Relaxed crystal structures

Ti5Sn3O (P63/mcm), relaxed in r2SCAN:
{"group": "P6_3/mcm", "cell": {"a": 8.007, "c": 5.391}, "sites": [["Ti", "4d", "1/3", "2/3", 0], ["Ti", "6g", 0.2205, 0, 0.25], ["Sn", "6g", 0.5962, 0, 0.25], ["O", "2b", 0, 0, 0]]}

Ti6ON2 (P-31m), relaxed in r2SCAN:
{"group": "P-31m", "cell": {"a": 5.171, "c": 4.762}, "sites": [["Ti", "6k", 0.3373, 0, 0.2528], ["O", "1a", 0, 0, 0], ["N", "2c", "1/3", "2/3", 0]]}

Ti6ON2 (P42/mnm), relaxed in r2SCAN:
{"group": "P4_2/mnm", "cell": {"a": 4.938, "c": 9.037}, "sites": [["O", "2a", 0, 0, 0], ["N", "4e", 0, 0, 0.3329], ["Ti", "4f", 0.2985, 0.2985, 0], ["Ti", "8j", 0.2942, 0.2942, 0.3324]]}

Ti6ON2 (Pnnm), relaxed in r2SCAN:
{"group": "Pnnm", "cell": {"a": 4.856, "b": 5.026, "c": 9.012}, "sites": [["O", "2a", 0, 0, 0], ["N", "4e", 0, 0, 0.3327], ["Ti", "4g", 0.28, 0.3177, 0], ["Ti", "8h", 0.2756, 0.3129, 0.3326]]}

Ti3Zn3O (Fd-3m), relaxed in r2SCAN:
{"group": "Fd-3m", "origin": 2, "cell": {"a": 11.398}, "sites": [["Ti", "48f", 0.4446, 0.125, 0.125], ["Zn", "16c", 0, 0, 0], ["Zn", "32e", 0.2093, 0.2093, 0.2093], ["O", "16d", 0.5, 0.5, 0.5]]}

CaTi2Bi2O (P4/mmm), relaxed in r2SCAN:
{"group": "P4/mmm", "cell": {"a": 4.056, "c": 8.138}, "sites": [["Ca", "1a", 0, 0, 0], ["Ti", "2e", 0, 0.5, 0.5], ["Bi", "2h", 0.5, 0.5, 0.233], ["O", "1b", 0, 0, 0.5]]}

SrTi2Bi2O (P4/mmm), relaxed in r2SCAN:
{"group": "P4/mmm", "cell": {"a": 4.099, "c": 8.28}, "sites": [["Sr", "1a", 0, 0, 0], ["Ti", "2e", 0, 0.5, 0.5], ["Bi", "2h", 0.5, 0.5, 0.242], ["O", "1b", 0, 0, 0.5]]}
